Relaxed point defects in TiO2 (Pbcn)

Each is one defect in a periodic cell, named by the atoms that it adds and removes. Nearby atoms may have rearranged, and its site needn't be the most stable one. Unless it was free, the lattice is the bulk crystal's, which may come from another functional.

One interstitial F atom (FO64Ti32, charge +1), loosely relaxed in r2SCAN:
97
Lattice="9.0906 -5.5134 0 9.0906 5.5134 0 0 -5.5134 9.7876" pbc="T T T"
O 5.815 -3.415 0.412
O 10.365 -3.41 0.424
O 1.098 -0.665 0.407
O 14.705 -0.653 0.403
O 5.625 -0.636 0.369
O 10.149 -0.65 0.395
O 5.803 2.106 0.389
O 10.358 2.096 0.389
Ti 9.194 -4.632 1.208
Ti 6.84 -1.772 1.192
Ti 11.385 -1.79 1.232
Ti 15.937 -1.818 1.228
Ti 13.68 0.939 1.236
Ti 9.095 0.963 1.188
Ti 2.372 -1.837 1.252
Ti 4.584 0.943 1.25
O 7.948 -3.42 2.019
O 8.082 -0.658 2.043
O 12.449 -3.416 2.06
O 3.586 -0.684 2.069
O 12.628 -0.651 2.055
O 17.169 -0.653 2.061
O 7.884 2.099 2.057
O 12.432 2.099 2.09
O 10.2 -4.903 2.841
O 1.229 -2.154 2.822
O 5.901 -2.125 2.823
O 14.896 -2.129 2.842
O 10.132 0.606 2.82
O 5.619 -4.861 2.868
O 10.358 -2.124 2.851
O 5.651 0.609 2.851
Ti 6.97 -3.734 3.531
Ti 11.288 1.742 3.636
Ti 9.113 -6.49 3.669
Ti 11.427 -3.743 3.68
Ti 4.672 -0.965 3.713
Ti 9.11 -0.985 3.659
Ti 13.674 -0.982 3.676
Ti 6.869 1.79 3.695
O 3.081 -2.031 4.443
O 8.13 -4.872 4.47
O 12.665 -4.895 4.507
O 7.884 -2.142 4.509
O 12.442 -2.143 4.499
O 16.973 -2.111 4.505
O 8.096 0.638 4.505
O 12.549 0.579 4.5
O 4.359 -2.577 4.794
O 5.588 -6.157 5.292
O 10.137 -6.17 5.309
O 1.237 -3.408 5.299
O 10.369 -3.414 5.292
O 14.895 -3.38 5.293
O 10.149 -0.665 5.289
O 5.74 -0.561 5.312
F 6.096 -3.641 5.41
Ti 6.819 -7.299 6.119
Ti 4.428 -4.547 6.085
Ti 9.115 -4.545 6.126
Ti 13.689 -4.547 6.134
Ti 11.378 -1.815 6.095
Ti 9.124 0.97 6.14
Ti 6.936 -1.732 6.162
Ti 11.263 -7.271 6.274
O 12.626 -6.171 6.943
O 8.056 -6.136 6.946
O 16.969 -3.407 6.95
O 12.608 -0.599 6.926
O 3.274 -3.398 6.968
O 7.938 -3.37 6.983
O 12.448 -3.396 6.953
O 8.099 -0.627 6.978
O 5.796 -7.621 7.739
O 10.178 -4.887 7.726
O 5.569 -4.845 7.716
O 5.803 -2.124 7.695
O 10.37 -2.116 7.735
O 10.284 -7.649 7.793
O 1.075 -4.882 7.753
O 14.709 -4.875 7.754
Ti 4.578 -6.459 8.544
Ti 6.788 -3.706 8.53
Ti 13.656 -6.469 8.577
Ti 9.055 -6.429 8.589
Ti 2.294 -3.753 8.614
Ti 11.403 -3.721 8.561
Ti 15.958 -3.734 8.581
Ti 9.152 -0.992 8.605
O 7.882 -7.641 9.377
O 12.425 -7.626 9.388
O 3.529 -4.883 9.422
O 8.057 -4.874 9.386
O 12.632 -4.877 9.399
O 17.191 -4.887 9.399
O 7.889 -2.116 9.403
O 12.447 -2.115 9.398

One interstitial F atom (FO64Ti32, charge +3), loosely relaxed in r2SCAN:
97
Lattice="9.0906 -5.5134 0 9.0906 5.5134 0 0 -5.5134 9.7876" pbc="T T T"
O 10.326 -3.363 0.426
O 5.796 -3.34 0.376
O 1.046 -0.608 0.392
O 5.61 -0.609 0.379
O 10.192 -0.619 0.446
O 14.705 -0.594 0.407
O 5.803 2.144 0.399
O 10.359 2.148 0.421
Ti 9.057 -4.532 1.216
Ti 15.939 -1.772 1.196
Ti 2.279 -1.748 1.226
Ti 6.848 -1.747 1.212
Ti 4.581 0.958 1.202
Ti 9.187 0.956 1.235
Ti 13.649 1.042 1.181
Ti 11.407 -1.851 1.272
O 7.907 2.143 2.035
O 7.889 -3.354 2.057
O 12.411 -3.414 2.062
O 3.524 -0.625 2.065
O 8.095 -0.618 2.07
O 12.66 -0.622 2.066
O 17.146 -0.622 2.052
O 12.439 2.141 2.071
O 10.123 -4.898 2.819
O 5.643 -4.817 2.828
O 5.81 -2.071 2.829
O 14.925 -2.081 2.832
O 5.608 0.658 2.831
O 1.251 -2.098 2.861
O 10.408 -2.103 2.917
O 10.18 0.662 2.878
Ti 13.773 -0.763 3.527
Ti 6.893 1.813 3.539
Ti 11.339 -3.815 3.639
Ti 9.096 -6.465 3.661
Ti 6.903 -3.615 3.712
Ti 4.575 -0.948 3.659
Ti 9.129 -0.926 3.659
Ti 11.438 1.821 3.686
O 12.464 -2.161 4.44
O 12.561 -4.894 4.524
O 8.107 -4.802 4.497
O 3.338 -2.105 4.522
O 7.885 -2.06 4.514
O 16.917 -2.089 4.519
O 12.689 0.639 4.526
O 8.05 0.693 4.501
O 13.776 -2.182 5.145
O 14.595 -3.326 5.152
O 10.13 -6.138 5.294
F 5.91 -5.852 5.33
O 1.257 -3.389 5.301
O 10.361 -3.36 5.289
O 5.787 -3.307 5.287
O 5.595 -0.567 5.305
O 10.16 -0.62 5.307
Ti 11.288 -7.344 6.095
Ti 9.136 -4.489 6.132
Ti 6.813 -1.763 6.136
Ti 9.129 0.917 6.102
Ti 7.052 -7.286 6.236
Ti 13.472 -4.76 6.231
Ti 4.541 -4.424 6.188
Ti 11.305 -1.788 6.244
O 16.936 -3.366 6.902
O 8.063 -0.601 6.946
O 12.646 -0.607 6.903
O 12.562 -6.181 7.007
O 8.12 -6.093 6.993
O 3.315 -3.354 6.987
O 7.88 -3.365 6.952
O 12.382 -3.383 6.954
O 5.812 -7.59 7.691
O 1.047 -4.832 7.736
O 5.605 -4.829 7.742
O 14.67 -4.848 7.74
O 5.787 -2.09 7.747
O 10.324 -7.608 7.753
O 10.17 -4.828 7.76
O 10.32 -2.073 7.765
Ti 4.556 -6.436 8.543
Ti 13.674 -6.501 8.646
Ti 9.167 -6.441 8.646
Ti 2.263 -3.698 8.606
Ti 6.869 -3.712 8.581
Ti 11.389 -3.694 8.599
Ti 15.869 -3.672 8.553
Ti 9.055 -0.878 8.597
O 7.887 -7.597 9.384
O 12.425 -7.629 9.435
O 3.512 -4.858 9.387
O 12.621 -4.858 9.412
O 8.103 -4.846 9.426
O 17.133 -4.836 9.383
O 7.878 -2.091 9.384
O 12.428 -2.078 9.395

One interstitial F atom (FO64Ti32, atomic moments summing to 0.9 μB), loosely relaxed in r2SCAN:
97
Lattice="9.0906 -5.5134 0 9.0906 5.5134 0 0 -5.5134 9.7876" pbc="T T T"
O 5.788 -3.385 0.4
O 10.326 -3.402 0.377
O 1.041 -0.644 0.386
O 5.592 -0.635 0.421
O 10.16 -0.626 0.424
O 14.688 -0.628 0.417
O 5.792 2.121 0.416
O 10.34 2.123 0.402
Ti 9.092 -4.56 1.218
Ti 2.274 -1.775 1.233
Ti 6.833 -1.776 1.226
Ti 11.316 -1.848 1.193
Ti 15.933 -1.796 1.211
Ti 4.547 0.973 1.247
Ti 9.113 0.962 1.217
Ti 13.647 0.994 1.209
O 7.853 -3.402 2.041
O 12.537 -0.615 1.973
O 17.151 -0.637 2.042
O 12.418 -3.39 2.072
O 3.52 -0.64 2.071
O 8.06 -0.633 2.058
O 7.884 2.123 2.052
O 12.422 2.124 2.059
O 10.183 -4.873 2.789
O 1.238 -2.101 2.844
O 5.791 -2.108 2.834
O 10.3 -2.119 2.834
O 14.859 -2.125 2.818
O 5.581 -4.903 2.899
O 5.605 0.649 2.859
O 10.143 0.66 2.855
Ti 13.555 -0.964 3.483
Ti 9.106 -6.43 3.67
Ti 6.843 -3.677 3.677
Ti 11.361 -3.724 3.689
Ti 4.559 -0.956 3.686
Ti 9.104 -0.944 3.672
Ti 6.828 1.81 3.653
Ti 11.363 1.823 3.67
O 8.219 -4.758 4.388
O 12.327 -2.084 4.443
O 12.613 -4.854 4.509
O 3.311 -2.09 4.494
O 7.856 -2.087 4.501
O 16.916 -2.038 4.489
O 8.072 0.67 4.491
O 12.611 0.664 4.498
O 5.701 -3.291 5.249
O 10.168 -6.15 5.274
O 14.934 -3.462 5.316
O 1.238 -3.39 5.299
O 10.346 -3.405 5.319
O 14.216 -1.16 5.311
O 5.598 -0.627 5.302
O 10.132 -0.637 5.298
F 6.517 -5.418 5.754
Ti 6.814 -7.336 6.126
Ti 11.377 -7.302 6.123
Ti 4.555 -4.563 6.097
Ti 9.11 -4.569 6.141
Ti 13.652 -4.568 6.135
Ti 6.801 -1.803 6.125
Ti 11.364 -1.789 6.13
Ti 9.092 0.956 6.108
O 3.351 -3.414 6.923
O 7.846 -3.429 6.936
O 12.438 -3.37 6.945
O 16.954 -3.387 6.943
O 8.052 -0.639 6.941
O 8.229 -6.254 6.975
O 12.616 -6.153 6.957
O 12.536 -0.605 7.016
O 1.038 -4.858 7.738
O 10.172 -4.847 7.749
O 10.319 -2.107 7.737
O 5.808 -7.577 7.765
O 10.392 -7.639 7.753
O 5.513 -4.818 7.834
O 14.692 -4.848 7.757
O 5.791 -2.093 7.756
Ti 2.294 -3.721 8.536
Ti 9.114 -6.475 8.575
Ti 13.647 -6.459 8.59
Ti 4.536 -6.436 8.591
Ti 6.808 -3.711 8.579
Ti 11.384 -3.682 8.567
Ti 15.925 -3.692 8.568
Ti 9.088 -0.942 8.552
O 7.885 -7.625 9.408
O 12.427 -7.627 9.393
O 3.489 -4.859 9.445
O 8.065 -4.868 9.393
O 17.143 -4.861 9.386
O 12.622 -4.84 9.392
O 7.868 -2.107 9.388
O 12.41 -2.096 9.412

One interstitial F atom (FO64Ti32, charge +2, atomic moments summing to 0.9 μB), loosely relaxed in r2SCAN:
97
Lattice="9.0906 -5.5134 0 9.0906 5.5134 0 0 -5.5134 9.7876" pbc="T T T"
O 10.332 -3.355 0.409
O 5.79 -3.341 0.392
O 1.042 -0.589 0.395
O 5.611 -0.594 0.394
O 10.179 -0.6 0.403
O 14.684 -0.582 0.402
O 5.798 2.161 0.415
O 10.338 2.184 0.417
Ti 9.072 -4.527 1.24
Ti 11.372 -1.841 1.234
Ti 2.273 -1.727 1.232
Ti 6.854 -1.745 1.228
Ti 15.916 -1.728 1.195
Ti 4.574 0.975 1.224
Ti 9.215 0.952 1.205
Ti 13.642 1.043 1.21
O 12.618 -0.616 2.042
O 7.959 2.194 1.964
O 7.871 -3.352 2.057
O 12.425 -3.365 2.054
O 3.518 -0.597 2.056
O 8.073 -0.591 2.067
O 17.141 -0.591 2.06
O 12.422 2.165 2.063
O 5.596 -4.844 2.844
O 5.79 -2.087 2.837
O 10.344 -2.081 2.842
O 5.637 0.654 2.822
O 10.18 0.681 2.844
O 10.139 -4.833 2.851
O 1.238 -2.058 2.858
O 14.912 -2.112 2.873
Ti 6.991 1.803 3.445
Ti 13.611 -0.896 3.559
Ti 9.103 -6.423 3.67
Ti 6.831 -3.675 3.684
Ti 11.371 -3.68 3.661
Ti 4.571 -0.946 3.665
Ti 9.095 -0.94 3.682
Ti 11.408 1.835 3.679
O 8.065 -4.826 4.514
O 12.602 -4.826 4.506
O 3.307 -2.08 4.505
O 7.869 -2.076 4.509
O 16.916 -2.092 4.51
O 12.416 -2.036 4.475
O 8.107 0.679 4.46
O 12.642 0.674 4.508
O 15.003 -3.868 5.183
O 10.125 -6.113 5.3
F 5.715 -6.004 5.274
O 1.242 -3.366 5.301
O 5.795 -3.386 5.296
O 10.336 -3.339 5.271
O 5.527 -0.729 5.319
O 10.147 -0.604 5.302
O 14.315 -2.804 5.627
Ti 11.31 -7.305 6.095
Ti 9.122 -4.463 6.12
Ti 6.815 -1.788 6.145
Ti 11.388 -1.774 6.148
Ti 9.135 0.926 6.096
Ti 7.042 -7.281 6.225
Ti 13.492 -4.678 6.196
Ti 4.519 -4.449 6.168
O 16.948 -3.338 6.918
O 8.041 -0.581 6.94
O 12.669 -0.62 6.907
O 8.088 -6.059 6.976
O 12.557 -6.138 6.989
O 12.304 -3.389 6.975
O 3.311 -3.343 6.965
O 7.873 -3.35 6.963
O 10.317 -7.588 7.743
O 1.05 -4.817 7.731
O 5.604 -4.814 7.73
O 14.662 -4.812 7.741
O 10.322 -2.041 7.739
O 5.856 -7.544 7.768
O 10.133 -4.815 7.75
O 5.772 -2.075 7.759
Ti 13.648 -6.453 8.607
Ti 4.562 -6.419 8.578
Ti 9.142 -6.418 8.606
Ti 2.269 -3.678 8.588
Ti 6.847 -3.688 8.592
Ti 11.366 -3.667 8.586
Ti 15.895 -3.673 8.586
Ti 9.088 -0.901 8.563
O 7.894 -7.579 9.404
O 12.413 -7.602 9.403
O 3.521 -4.83 9.384
O 8.082 -4.83 9.411
O 12.603 -4.826 9.413
O 17.145 -4.814 9.394
O 7.853 -2.051 9.384
O 12.42 -2.054 9.398

One interstitial F atom (FO128Ti64, charge -1), loosely relaxed in r2SCAN:
193
Lattice="-9.0906 0 -9.7876 -9.0906 0 9.7876 -9.0906 11.0269 0" pbc="T T T"
Ti -9.088 0.953 -8.553
Ti -11.355 3.709 -8.562
Ti -13.634 6.468 -8.569
Ti -15.907 9.223 -8.561
O -14.723 4.883 -7.788
O -10.315 2.11 -7.727
O -14.863 7.621 -7.742
O -19.215 10.383 -7.721
O -12.424 3.381 -6.967
O -8.04 0.643 -6.938
O -12.593 6.136 -6.934
O -16.946 8.918 -6.944
Ti -13.701 4.517 -6.178
Ti -11.371 1.812 -6.109
Ti -15.897 7.303 -6.113
Ti -18.163 10.07 -6.098
O -5.58 0.637 -5.295
O -10.121 0.658 -5.292
O -14.992 3.368 -5.344
O -10.363 3.471 -5.302
O -14.672 6.167 -5.292
O -19.409 8.917 -5.286
O -14.868 8.92 -5.309
O -12.458 7.687 -4.556
O -12.383 2.087 -4.482
O -7.859 2.109 -4.491
O -12.939 4.567 -4.526
O -17.148 4.858 -4.498
O -16.949 7.615 -4.501
O -21.691 10.37 -4.49
O -17.128 10.368 -4.487
Ti -4.53 0.938 -3.676
Ti -13.63 0.951 -3.669
Ti -9.093 0.951 -3.67
Ti -15.906 3.706 -3.676
Ti -6.816 3.706 -3.665
Ti -11.369 3.771 -3.669
F -11.414 5.738 -3.661
Ti -13.496 6.376 -3.707
Ti -18.173 6.459 -3.674
Ti -20.452 9.219 -3.669
Ti -15.877 9.191 -3.674
Ti -11.363 9.215 -3.67
Ti -9.192 6.409 -3.639
O -10.337 2.096 -2.856
O -5.756 2.086 -2.854
O -14.839 7.574 -2.883
O -14.865 2.111 -2.849
O -9.812 4.614 -2.829
O -19.223 4.859 -2.849
O -14.715 4.856 -2.793
O -19.409 7.618 -2.85
O -10.276 7.676 -2.792
O -23.774 10.371 -2.848
O -19.214 10.371 -2.848
O -14.663 10.361 -2.842
O -8.042 0.632 -2.051
O -16.957 3.387 -2.052
O -17.14 6.151 -2.056
O -21.494 8.918 -2.051
O -16.928 8.903 -2.056
O -3.497 0.642 -2.047
O -12.601 0.66 -2.046
O -7.75 3.37 -2.006
O -12.366 3.473 -2.035
O -8.044 6.171 -2.046
O -12.395 8.926 -2.046
O -12.739 6.253 -1.877
Ti -15.864 7.3 -1.274
Ti -15.913 1.8 -1.227
Ti -11.351 1.814 -1.232
Ti -6.796 1.784 -1.238
Ti -18.179 4.55 -1.233
Ti -9.034 4.524 -1.18
Ti -13.66 4.578 -1.197
Ti -20.45 7.311 -1.233
Ti -11.383 7.335 -1.167
Ti -22.738 10.072 -1.234
Ti -18.16 10.063 -1.233
Ti -13.631 10.071 -1.213
O -14.682 0.644 -0.4
O -10.132 0.641 -0.41
O -5.568 0.631 -0.387
O -1.038 0.643 -0.388
O -19.414 3.398 -0.401
O -14.872 3.392 -0.385
O -10.302 3.386 -0.377
O -5.742 3.382 -0.379
O -10.133 6.141 -0.405
O -19.218 6.157 -0.413
O -5.573 6.164 -0.406
O -23.956 8.92 -0.393
O -19.406 8.916 -0.416
O -14.853 8.901 -0.397
O -10.329 8.923 -0.366
O -14.727 6.141 -0.332
O -16.949 2.102 0.4
O -12.408 2.111 0.389
O -7.853 2.088 0.382
O -3.307 2.097 0.4
O -21.68 4.867 0.401
O -17.144 4.853 0.385
O -12.604 4.863 0.429
O -8.011 4.881 0.438
O -21.494 7.62 0.387
O -16.939 7.621 0.376
O -12.406 7.632 0.445
O -7.86 7.622 0.403
O -26.234 10.376 0.403
O -21.687 10.384 0.385
O -17.136 10.365 0.394
O -12.59 10.376 0.411
Ti -9.095 0.948 1.212
Ti -4.54 0.949 1.235
Ti -13.635 0.955 1.215
Ti -15.908 3.709 1.227
Ti -11.366 3.709 1.223
Ti -6.823 3.677 1.221
Ti -18.157 6.47 1.192
Ti -9.09 6.466 1.227
Ti -20.45 9.233 1.193
Ti -15.908 9.197 1.224
Ti -13.654 6.468 1.257
Ti -11.363 9.235 1.258
O -10.327 2.096 2.047
O -19.213 4.863 2.026
O -10.136 4.868 2.049
O -19.409 7.63 2.01
O -23.76 10.376 2.047
O -19.224 10.375 2.038
O -14.866 2.102 2.051
O -5.784 2.089 2.063
O -14.674 4.853 2.07
O -14.873 7.621 2.075
O -10.319 7.62 2.061
O -14.678 10.364 2.053
O -12.595 0.644 2.837
O -8.068 0.631 2.834
O -16.946 3.392 2.839
O -12.4 3.398 2.85
O -7.899 3.38 2.821
O -17.097 6.146 2.793
O -21.486 8.921 2.813
O -16.959 8.902 2.848
O -3.501 0.641 2.857
O -12.597 6.157 2.864
O -8.058 6.163 2.853
O -12.407 8.917 2.867
Ti -20.438 7.334 3.618
Ti -15.902 1.799 3.676
Ti -11.362 1.798 3.667
Ti -6.839 1.783 3.685
Ti -13.633 4.549 3.684
Ti -18.16 4.577 3.655
Ti -9.089 4.552 3.664
Ti -15.94 7.301 3.713
Ti -11.361 7.312 3.681
Ti -22.717 10.068 3.665
Ti -18.183 10.071 3.663
Ti -13.653 10.065 3.681
O -19.098 6.24 4.359
O -10.137 0.64 4.496
O -5.591 0.633 4.499
O -14.856 3.386 4.501
O -10.323 3.399 4.495
O -14.674 6.152 4.506
O -10.136 6.155 4.5
O -19.418 8.924 4.494
O -14.884 8.905 4.506
O -17.096 4.858 5.244
O -12.4 2.104 5.291
O -7.88 2.085 5.303
O -12.591 4.86 5.3
O -16.969 7.581 5.33
O -12.404 7.618 5.299
O -21.675 10.385 5.285
O -17.15 10.362 5.291
Ti -9.103 0.937 6.125
Ti -11.361 3.701 6.119
Ti -13.639 6.461 6.124
Ti -15.93 9.2 6.126
O -10.324 2.103 6.946
O -14.666 4.858 6.948
O -14.864 7.619 6.949
O -19.229 10.38 6.951
O -8.053 0.638 7.744
O -12.401 3.399 7.742
O -12.587 6.155 7.737
O -16.945 8.921 7.756
Ti -11.362 1.798 8.57
Ti -13.635 4.551 8.573
Ti -15.913 7.309 8.564
Ti -18.188 10.068 8.573

One interstitial F atom (FO64Ti32, charge +3), loosely relaxed in HSE06:
97
Lattice="9.0906 -5.5134 0 9.0906 5.5134 0 0 -5.5134 9.7876" pbc="T T T"
O 10.331 -3.373 0.425
O 5.798 -3.348 0.375
O 1.042 -0.615 0.39
O 5.606 -0.618 0.382
O 10.188 -0.628 0.448
O 14.701 -0.603 0.401
O 5.81 2.135 0.398
O 10.362 2.14 0.421
Ti 9.053 -4.522 1.216
Ti 15.939 -1.762 1.194
Ti 2.279 -1.735 1.224
Ti 6.848 -1.735 1.214
Ti 4.584 0.97 1.203
Ti 9.186 0.966 1.232
Ti 13.645 1.053 1.179
Ti 11.401 -1.852 1.268
O 17.153 -0.628 2.049
O 7.901 2.132 2.04
O 7.883 -3.366 2.06
O 12.405 -3.422 2.06
O 3.527 -0.634 2.062
O 8.101 -0.627 2.071
O 12.665 -0.634 2.067
O 12.435 2.132 2.067
O 10.121 -4.889 2.824
O 5.638 -4.812 2.828
O 5.811 -2.063 2.83
O 14.933 -2.07 2.823
O 5.605 0.666 2.828
O 1.252 -2.09 2.858
O 10.414 -2.095 2.915
O 10.175 0.67 2.875
Ti 13.782 -0.759 3.507
Ti 6.895 1.807 3.537
Ti 11.34 -3.825 3.637
Ti 9.098 -6.477 3.655
Ti 6.909 -3.62 3.725
Ti 4.57 -0.963 3.659
Ti 9.128 -0.936 3.657
Ti 11.443 1.809 3.683
O 12.552 -4.902 4.522
O 8.111 -4.79 4.499
O 12.504 -2.176 4.457
O 3.329 -2.104 4.517
O 7.88 -2.053 4.51
O 16.918 -2.079 4.524
O 12.69 0.648 4.527
O 8.051 0.703 4.503
O 14.571 -3.336 5.138
O 13.775 -2.193 5.132
O 10.125 -6.15 5.296
F 5.907 -5.854 5.34
O 1.262 -3.399 5.302
O 10.366 -3.364 5.289
O 5.794 -3.312 5.294
O 5.587 -0.58 5.303
O 10.154 -0.626 5.307
Ti 11.285 -7.338 6.09
Ti 9.141 -4.471 6.132
Ti 6.806 -1.749 6.134
Ti 9.127 0.929 6.102
Ti 7.063 -7.277 6.247
Ti 13.457 -4.761 6.235
Ti 4.541 -4.416 6.189
Ti 11.297 -1.773 6.251
O 16.931 -3.367 6.903
O 8.064 -0.605 6.947
O 12.645 -0.615 6.913
O 12.567 -6.187 7.001
O 8.129 -6.1 6.996
O 3.316 -3.364 6.985
O 7.881 -3.372 6.954
O 12.375 -3.394 6.958
O 5.819 -7.58 7.698
O 1.043 -4.821 7.735
O 5.601 -4.819 7.746
O 14.667 -4.835 7.739
O 5.793 -2.077 7.746
O 10.331 -7.599 7.754
O 10.166 -4.82 7.762
O 10.325 -2.059 7.76
Ti 4.555 -6.446 8.548
Ti 13.675 -6.511 8.642
Ti 2.264 -3.71 8.607
Ti 6.87 -3.722 8.578
Ti 11.386 -3.705 8.597
Ti 15.867 -3.679 8.552
Ti 9.051 -0.882 8.597
Ti 9.173 -6.452 8.656
O 7.887 -7.586 9.392
O 12.424 -7.62 9.436
O 3.517 -4.849 9.388
O 8.106 -4.837 9.424
O 12.625 -4.85 9.414
O 17.137 -4.827 9.384
O 7.875 -2.08 9.383
O 12.422 -2.071 9.394

One interstitial F atom (FO64Ti32, charge +2, atomic moments summing to 0.9 μB), loosely relaxed in HSE06:
97
Lattice="9.0906 -5.5134 0 9.0906 5.5134 0 0 -5.5134 9.7876" pbc="T T T"
O 10.337 -3.364 0.406
O 5.794 -3.348 0.388
O 1.039 -0.595 0.393
O 5.608 -0.602 0.398
O 10.178 -0.605 0.407
O 14.682 -0.59 0.404
O 5.804 2.154 0.415
O 10.344 2.177 0.418
Ti 9.067 -4.514 1.237
Ti 11.368 -1.842 1.233
Ti 2.275 -1.711 1.228
Ti 6.856 -1.734 1.227
Ti 15.916 -1.719 1.196
Ti 4.577 0.986 1.222
Ti 9.221 0.962 1.201
Ti 13.642 1.055 1.214
O 12.62 -0.629 2.043
O 7.953 2.181 1.971
O 7.864 -3.366 2.057
O 12.419 -3.374 2.058
O 3.521 -0.601 2.054
O 8.078 -0.602 2.065
O 17.146 -0.597 2.058
O 12.42 2.161 2.062
O 5.59 -4.834 2.844
O 5.793 -2.078 2.837
O 10.343 -2.076 2.835
O 5.634 0.666 2.819
O 10.179 0.691 2.839
O 10.13 -4.823 2.853
O 14.914 -2.1 2.868
O 1.24 -2.045 2.857
Ti 6.994 1.8 3.44
Ti 13.601 -0.908 3.553
Ti 9.104 -6.428 3.664
Ti 6.829 -3.69 3.688
Ti 11.37 -3.687 3.664
Ti 4.57 -0.96 3.664
Ti 9.089 -0.948 3.677
Ti 11.416 1.826 3.674
O 8.067 -4.816 4.52
O 12.6 -4.823 4.508
O 3.301 -2.076 4.503
O 7.866 -2.067 4.505
O 16.916 -2.083 4.515
O 12.405 -2.027 4.471
O 8.113 0.686 4.455
O 12.642 0.683 4.508
O 14.984 -3.885 5.185
O 10.123 -6.124 5.303
F 5.702 -6.017 5.281
O 1.247 -3.374 5.301
O 5.799 -3.394 5.299
O 10.34 -3.344 5.276
O 5.525 -0.746 5.312
O 10.139 -0.607 5.299
O 14.339 -2.836 5.623
Ti 11.298 -7.307 6.088
Ti 9.124 -4.448 6.126
Ti 6.812 -1.778 6.139
Ti 11.387 -1.755 6.141
Ti 9.134 0.934 6.094
Ti 7.058 -7.264 6.235
Ti 13.466 -4.691 6.209
Ti 4.518 -4.439 6.172
O 16.94 -3.336 6.912
O 8.045 -0.586 6.938
O 12.667 -0.624 6.909
O 8.102 -6.063 6.982
O 12.561 -6.145 6.986
O 3.31 -3.353 6.964
O 7.871 -3.355 6.965
O 12.3 -3.393 6.977
O 10.322 -7.58 7.743
O 1.045 -4.808 7.728
O 5.601 -4.806 7.733
O 14.657 -4.807 7.74
O 10.326 -2.03 7.738
O 5.863 -7.534 7.773
O 10.134 -4.806 7.753
O 5.777 -2.063 7.76
Ti 13.654 -6.465 8.616
Ti 4.569 -6.43 8.578
Ti 9.152 -6.43 8.62
Ti 2.271 -3.694 8.592
Ti 6.847 -3.697 8.594
Ti 11.37 -3.674 8.583
Ti 15.89 -3.68 8.583
Ti 9.089 -0.91 8.559
O 7.895 -7.569 9.409
O 12.412 -7.596 9.403
O 3.525 -4.821 9.386
O 8.088 -4.819 9.409
O 12.611 -4.816 9.417
O 17.145 -4.802 9.392
O 7.851 -2.042 9.387
O 12.419 -2.043 9.397

One interstitial F atom (FO64Ti32, charge +1), loosely relaxed in HSE06:
97
Lattice="9.0906 -5.5134 0 9.0906 5.5134 0 0 -5.5134 9.7876" pbc="T T T"
O 5.822 -3.422 0.41
O 10.369 -3.418 0.425
O 1.091 -0.668 0.41
O 10.147 -0.654 0.398
O 14.702 -0.66 0.401
O 5.62 -0.643 0.371
O 5.807 2.097 0.39
O 10.359 2.091 0.389
Ti 9.196 -4.622 1.21
Ti 6.839 -1.76 1.194
Ti 11.386 -1.777 1.232
Ti 15.934 -1.807 1.224
Ti 9.093 0.978 1.186
Ti 13.679 0.953 1.229
Ti 2.372 -1.823 1.257
Ti 4.584 0.954 1.25
O 7.941 -3.434 2.024
O 8.089 -0.663 2.043
O 12.447 -3.424 2.06
O 3.59 -0.692 2.07
O 12.631 -0.658 2.053
O 17.173 -0.666 2.059
O 7.879 2.094 2.054
O 12.422 2.09 2.08
O 10.197 -4.896 2.842
O 1.233 -2.147 2.827
O 5.905 -2.115 2.815
O 10.359 -2.116 2.849
O 14.898 -2.122 2.839
O 10.13 0.617 2.825
O 5.619 -4.854 2.859
O 5.644 0.615 2.853
Ti 6.97 -3.744 3.524
Ti 11.29 1.734 3.63
Ti 9.108 -6.501 3.669
Ti 11.429 -3.754 3.681
Ti 4.68 -0.974 3.715
Ti 9.109 -0.998 3.661
Ti 13.674 -0.995 3.673
Ti 6.87 1.779 3.693
O 3.091 -2.026 4.44
O 8.131 -4.866 4.466
O 12.668 -4.885 4.507
O 7.88 -2.133 4.51
O 12.435 -2.134 4.5
O 16.969 -2.107 4.502
O 8.097 0.647 4.503
O 12.551 0.58 4.506
O 4.358 -2.568 4.782
O 5.586 -6.175 5.287
O 10.134 -6.179 5.315
O 1.245 -3.418 5.299
O 10.373 -3.423 5.292
O 14.904 -3.388 5.294
O 10.146 -0.675 5.291
O 5.735 -0.563 5.317
F 6.081 -3.648 5.405
Ti 6.82 -7.289 6.117
Ti 4.412 -4.563 6.092
Ti 9.112 -4.536 6.126
Ti 13.689 -4.532 6.131
Ti 11.37 -1.81 6.093
Ti 9.125 0.982 6.138
Ti 6.933 -1.72 6.17
Ti 11.268 -7.259 6.272
O 12.625 -6.176 6.947
O 8.06 -6.145 6.948
O 12.612 -0.61 6.927
O 3.275 -3.416 6.969
O 7.931 -3.381 6.983
O 12.444 -3.403 6.954
O 16.972 -3.413 6.952
O 8.104 -0.633 6.976
O 5.799 -7.612 7.737
O 10.17 -4.87 7.728
O 5.565 -4.842 7.721
O 5.812 -2.115 7.705
O 10.371 -2.108 7.738
O 10.299 -7.63 7.788
O 1.072 -4.871 7.755
O 14.708 -4.865 7.753
Ti 4.579 -6.476 8.549
Ti 6.787 -3.719 8.53
Ti 13.656 -6.481 8.574
Ti 9.056 -6.435 8.591
Ti 2.296 -3.764 8.617
Ti 11.403 -3.732 8.563
Ti 15.959 -3.745 8.579
Ti 9.156 -0.998 8.612
O 7.88 -7.631 9.377
O 12.424 -7.619 9.391
O 3.532 -4.877 9.421
O 8.064 -4.866 9.387
O 12.636 -4.87 9.396
O 17.194 -4.877 9.401
O 7.887 -2.106 9.402
O 12.44 -2.107 9.402
